Relaxed structures: Fm-3m Li2S(111) on Fm-3m BaTe(100)

9 cells of Li2S(111) on 5 of BaTe(100), with [1-21] along [001]; the film is strained by +1.3% and −2.5% in the plane and +0.4% along its normal. The learned potential PET-MAD placed the film on the substrate, for up to three pairs of terminations. DFT then relaxed up to 6 Å on each side of the interface, with the rest of the substrate held and the rest of the film rigid, and the same atoms of each slab alone.

The interface (30 Ba, 108 Li, 54 S and 30 Te atoms), relaxed in r2SCAN+rVV10:
222
Lattice="4.9642 4.9642 0 -14.8927 9.9285 0 0 0 51.2" pbc="T T F"
Te 0.005 0.005 6.54
Te -4.959 4.969 6.54
Te 0.005 4.969 6.54
Te -9.924 9.933 6.54
Te -4.959 9.933 6.54
Ba -2.476 2.485 6.619
Ba -7.44 7.449 6.619
Ba -2.476 7.449 6.619
Ba -12.404 12.414 6.619
Ba -7.44 12.414 6.619
Ba 0.006 0.006 10.02
Te -2.478 2.489 10.041
Te 2.486 2.489 10.041
Ba -4.958 4.97 10.02
Ba 0.007 4.97 10.02
Te -7.442 7.453 10.041
Te -2.478 7.453 10.041
Ba -9.922 9.934 10.02
Ba -4.958 9.934 10.02
Te -7.443 12.417 10.041
Te 0 0 13.543
Ba -2.482 2.482 13.543
Ba 2.482 2.482 13.543
Te -4.964 4.964 13.543
Te 0 4.964 13.543
Ba -7.446 7.446 13.543
Ba -2.482 7.446 13.543
Te -9.928 9.928 13.543
Te -4.964 9.928 13.543
Ba -7.446 12.411 13.543
Ba 0 0 17.053
Te -2.482 2.482 17.053
Te 2.482 2.482 17.053
Ba -4.964 4.964 17.053
Ba 0 4.964 17.053
Te -7.446 7.446 17.053
Te -2.482 7.446 17.053
Ba -9.928 9.928 17.053
Ba -4.964 9.928 17.053
Te -7.446 12.411 17.053
Ba 2.463 2.485 20.506
Te -4.968 4.951 20.529
Te 4.951 4.959 20.529
Ba -7.454 7.441 20.537
Ba -2.479 7.428 20.506
Ba -7.451 12.402 20.534
Ba -2.472 2.492 20.601
Te -9.936 9.921 20.569
Te -4.97 9.921 20.572
Te 0.01 4.974 20.652
Te 2.45 2.457 23.908
Te -2.503 7.415 23.906
Ba -5.043 4.946 23.972
Te -7.451 7.437 24.009
Ba -10.008 9.927 24.042
Te -7.455 12.401 24
Ba -9.943 14.806 23.972
Ba -4.963 9.85 24.05
Te -2.436 2.524 24.191
Ba -0.002 4.963 24.257
Li -6.443 7.068 26.644
Li -2.394 7.956 26.592
Li -11.876 12.473 26.592
Li -7.799 13.386 26.638
Li -0.937 1.634 26.803
Li -3.3 3.991 26.79
S -5.647 4.762 27.332
Li -8.924 9.679 27.3
Li -5.176 10.896 27.322
S -10.101 14.18 27.333
S -4.612 8.645 27.485
S -11.178 10.251 27.476
S 0.867 3.101 27.634
S -1.83 5.8 27.624
Li 0.378 5.308 27.665
S -8.491 7.489 27.818
S -7.37 11.334 27.809
S 1.982 6.914 27.902
Li -4.072 6.391 28.301
Li -13.432 10.787 28.302
Li 2.689 4.677 28.442
Li -7.816 5.245 28.379
Li -0.256 7.622 28.438
Li -9.615 12.007 28.373
Li -10.755 8.093 28.547
Li -1.364 3.571 28.595
Li -6.772 9.069 28.552
Li -4.562 8.613 30.038
Li -11.21 10.299 30.036
Li 0.928 3.077 30.074
Li -5.668 4.783 30.053
Li -1.854 5.861 30.071
Li -10.076 14.155 30.053
Li 2.001 6.933 30.213
Li -8.469 7.486 30.165
Li -7.374 11.356 30.16
S 2.59 4.716 30.925
S -7.891 5.27 30.897
S -4.061 6.399 30.871
S -0.216 7.521 30.923
S -13.424 10.799 30.871
S -9.59 11.932 30.894
S -1.282 3.65 30.974
S -10.68 8.075 30.96
S -6.786 9.146 30.962
Li -0.75 1.424 31.75
Li -3.508 4.182 31.75
Li 0.353 5.285 31.75
Li -6.265 6.94 31.75
Li -2.405 8.043 31.75
Li -12.885 8.594 31.75
Li -9.023 9.698 31.75
Li -5.162 10.801 31.75
Li -11.781 12.456 31.75
Li -1.284 3.646 33.38
Li 2.577 4.749 33.38
Li -7.903 5.3 33.38
Li -4.042 6.403 33.38
Li -0.181 7.507 33.38
Li -10.661 8.058 33.38
Li -6.8 9.161 33.38
Li -13.419 10.816 33.38
Li -9.558 11.919 33.38
S -0.74 1.431 34.206
S -3.498 4.189 34.206
S 0.363 5.292 34.206
S -6.256 6.947 34.206
S -2.395 8.05 34.206
S -12.875 8.602 34.206
S -9.014 9.705 34.206
S -5.153 10.808 34.206
S -11.772 12.463 34.206
Li -2.956 1.976 35.03
Li 0.905 3.079 35.03
Li -5.714 4.733 35.03
Li -1.853 5.837 35.03
Li -8.472 7.491 35.03
Li -4.611 8.595 35.03
Li -11.23 10.249 35.03
Li -7.369 11.352 35.03
Li -10.127 14.11 35.03
Li -0.733 1.439 36.661
Li -3.491 4.197 36.661
Li 0.37 5.3 36.661
Li -6.249 6.955 36.661
Li -2.388 8.058 36.661
Li -12.868 8.61 36.661
Li -9.007 9.713 36.661
Li -5.146 10.816 36.661
Li -11.764 12.471 36.661
S -2.947 1.983 37.487
S 0.914 3.086 37.487
S -5.705 4.741 37.487
S -1.844 5.844 37.487
S -8.463 7.499 37.487
S -4.602 8.602 37.487
S -11.221 10.257 37.487
S -7.359 11.36 37.487
S -10.117 14.117 37.487
Li -1.301 3.63 38.311
Li 2.56 4.733 38.311
Li -7.92 5.285 38.311
Li -4.059 6.388 38.311
Li -0.198 7.491 38.311
Li -10.678 8.043 38.311
Li -6.817 9.146 38.311
Li -13.436 10.801 38.311
Li -9.575 11.904 38.311
Li -2.939 1.991 39.941
Li 0.922 3.094 39.941
Li -5.697 4.749 39.941
Li -1.836 5.852 39.941
Li -8.455 7.507 39.941
Li -4.594 8.61 39.941
Li -11.213 10.264 39.941
Li -7.352 11.368 39.941
Li -10.11 14.125 39.941
S -1.294 3.634 40.749
S 2.567 4.737 40.749
S -7.913 5.289 40.749
S -4.052 6.392 40.749
S -0.191 7.495 40.749
S -10.671 8.047 40.749
S -6.81 9.15 40.749
S -13.429 10.805 40.749
S -9.568 11.908 40.749
Li -0.753 1.419 41.584
Li -3.511 4.177 41.584
Li 0.35 5.28 41.584
Li -6.269 6.934 41.584
Li -2.408 8.038 41.584
Li -9.027 9.692 41.584
Li -5.166 10.796 41.584
Li -11.785 12.45 41.584
Li -7.924 13.553 41.584
Li -1.288 3.64 43.19
Li 2.573 4.743 43.19
Li -7.907 5.295 43.19
Li -4.046 6.398 43.19
Li -0.185 7.501 43.19
Li -10.665 8.053 43.19
Li -6.804 9.156 43.19
Li -13.423 10.811 43.19
Li -9.562 11.914 43.19
S -0.74 1.43 44.044
S -3.497 4.188 44.044
S 0.364 5.292 44.044
S -6.255 6.946 44.044
S -2.394 8.049 44.044
S -12.874 8.601 44.044
S -9.013 9.704 44.044
S -5.152 10.807 44.044
S -11.771 12.462 44.044
Li -2.954 1.975 44.716
Li 0.907 3.078 44.716
Li -5.712 4.733 44.716
Li -1.851 5.836 44.716
Li -8.47 7.491 44.716
Li -4.609 8.594 44.716
Li -11.228 10.249 44.716
Li -7.367 11.352 44.716
Li -10.125 14.11 44.716

The strained slab of Fm-3m Li2S(111) alone (108 Li and 54 S atoms), relaxed in r2SCAN+rVV10:
162
Lattice="4.9642 4.9642 0 -14.8927 9.9285 0 0 0 32" pbc="T T F"
Li -0.738 1.434 7.131
Li -3.495 4.191 7.127
Li 0.364 5.293 7.133
Li -6.252 6.953 7.131
Li -2.393 8.055 7.128
Li -12.871 8.606 7.131
Li -9.01 9.711 7.13
Li -5.149 10.811 7.132
Li -11.769 12.466 7.127
S -2.951 1.978 7.803
S 0.911 3.08 7.805
S -5.708 4.738 7.803
S -1.847 5.841 7.804
S -8.466 7.495 7.804
S -4.604 8.599 7.804
S -11.223 10.254 7.804
S -7.362 11.357 7.804
S -10.122 14.114 7.805
Li -1.296 3.634 8.655
Li 2.567 4.732 8.658
Li -7.914 5.29 8.655
Li -4.054 6.391 8.656
Li -0.195 7.5 8.656
Li -10.674 8.048 8.656
Li -6.813 9.15 8.655
Li -13.431 10.803 8.657
Li -9.571 11.908 8.657
Li -2.942 1.985 10.263
Li 0.921 3.095 10.265
Li -5.697 4.751 10.264
Li -1.836 5.851 10.265
Li -8.455 7.505 10.266
Li -4.595 8.609 10.265
Li -11.213 10.264 10.265
Li -7.351 11.368 10.267
Li -10.11 14.127 10.266
S -1.294 3.635 11.1
S 2.567 4.74 11.1
S -7.913 5.29 11.101
S -4.052 6.393 11.1
S -0.191 7.497 11.1
S -10.671 8.049 11.1
S -6.809 9.151 11.1
S -13.428 10.806 11.101
S -9.568 11.91 11.101
Li -0.753 1.419 11.906
Li -3.511 4.177 11.906
Li 0.35 5.281 11.906
Li -6.269 6.935 11.906
Li -2.408 8.039 11.906
Li -9.027 9.693 11.906
Li -5.166 10.796 11.906
Li -11.785 12.451 11.906
Li -7.924 13.554 11.906
Li -1.288 3.641 13.537
Li 2.573 4.744 13.537
Li -7.907 5.296 13.537
Li -4.046 6.399 13.537
Li -0.185 7.502 13.537
Li -10.665 8.054 13.537
Li -6.804 9.157 13.537
Li -13.423 10.812 13.537
Li -9.562 11.915 13.537
S -0.744 1.427 14.363
S -3.502 4.185 14.363
S 0.359 5.288 14.363
S -6.26 6.943 14.363
S -2.399 8.046 14.363
S -12.879 8.597 14.363
S -9.018 9.7 14.363
S -5.157 10.804 14.363
S -11.776 12.458 14.363
Li 0.901 3.074 15.187
Li -5.718 4.729 15.187
Li -1.857 5.832 15.187
Li 2.004 6.935 15.187
Li -8.476 7.487 15.187
Li -4.615 8.59 15.187
Li -11.234 10.245 15.187
Li -7.373 11.348 15.187
Li -10.13 14.106 15.187
Li -0.737 1.435 16.817
Li -3.494 4.193 16.817
Li 0.367 5.296 16.817
Li -6.252 6.951 16.817
Li -2.391 8.054 16.817
Li -12.871 8.605 16.817
Li -9.01 9.709 16.817
Li -5.149 10.812 16.817
Li -11.768 12.466 16.817
S -2.951 1.978 17.644
S 0.91 3.082 17.644
S -5.709 4.736 17.644
S -1.847 5.839 17.644
S -8.466 7.494 17.644
S -4.605 8.597 17.644
S -11.224 10.252 17.644
S -7.363 11.355 17.644
S -10.121 14.113 17.644
Li -1.305 3.626 18.468
Li 2.556 4.729 18.468
Li -4.063 6.384 18.468
Li -0.202 7.487 18.468
Li -10.682 8.039 18.468
Li -6.821 9.142 18.468
Li -2.96 10.245 18.468
Li -13.44 10.796 18.468
Li -9.579 11.9 18.468
Li -2.943 1.986 20.098
Li 0.918 3.089 20.098
Li -5.701 4.744 20.098
Li -1.84 5.847 20.098
Li -8.459 7.502 20.098
Li -4.598 8.605 20.098
Li -11.217 10.26 20.098
Li -7.356 11.363 20.098
Li -10.114 14.121 20.098
S -1.298 3.63 20.906
S 2.563 4.733 20.906
S -7.917 5.285 20.906
S -4.056 6.388 20.906
S -0.195 7.491 20.906
S -10.675 8.043 20.906
S -6.814 9.146 20.906
S -13.432 10.8 20.906
S -9.571 11.904 20.906
Li -0.757 1.414 21.74
Li -3.515 4.172 21.74
Li 0.346 5.275 21.74
Li -6.273 6.93 21.74
Li -2.412 8.033 21.74
Li -9.031 9.688 21.74
Li -5.17 10.791 21.74
Li -11.789 12.446 21.74
Li -7.928 13.549 21.74
Li -1.292 3.636 23.347
Li 2.569 4.739 23.347
Li -7.911 5.29 23.347
Li -4.05 6.394 23.347
Li -0.189 7.497 23.347
Li -10.669 8.048 23.347
Li -6.808 9.152 23.347
Li -13.427 10.806 23.347
Li -9.566 11.909 23.347
S -0.743 1.426 24.201
S -3.501 4.184 24.201
S 0.36 5.287 24.201
S -6.259 6.942 24.201
S -2.398 8.045 24.201
S -12.878 8.597 24.201
S -9.017 9.7 24.201
S -5.156 10.803 24.201
S -11.775 12.458 24.201
Li 0.903 3.074 24.873
Li -5.716 4.729 24.873
Li -1.855 5.832 24.873
Li 2.006 6.935 24.873
Li -8.474 7.487 24.873
Li -4.613 8.59 24.873
Li -11.232 10.245 24.873
Li -7.371 11.348 24.873
Li -10.129 14.106 24.873
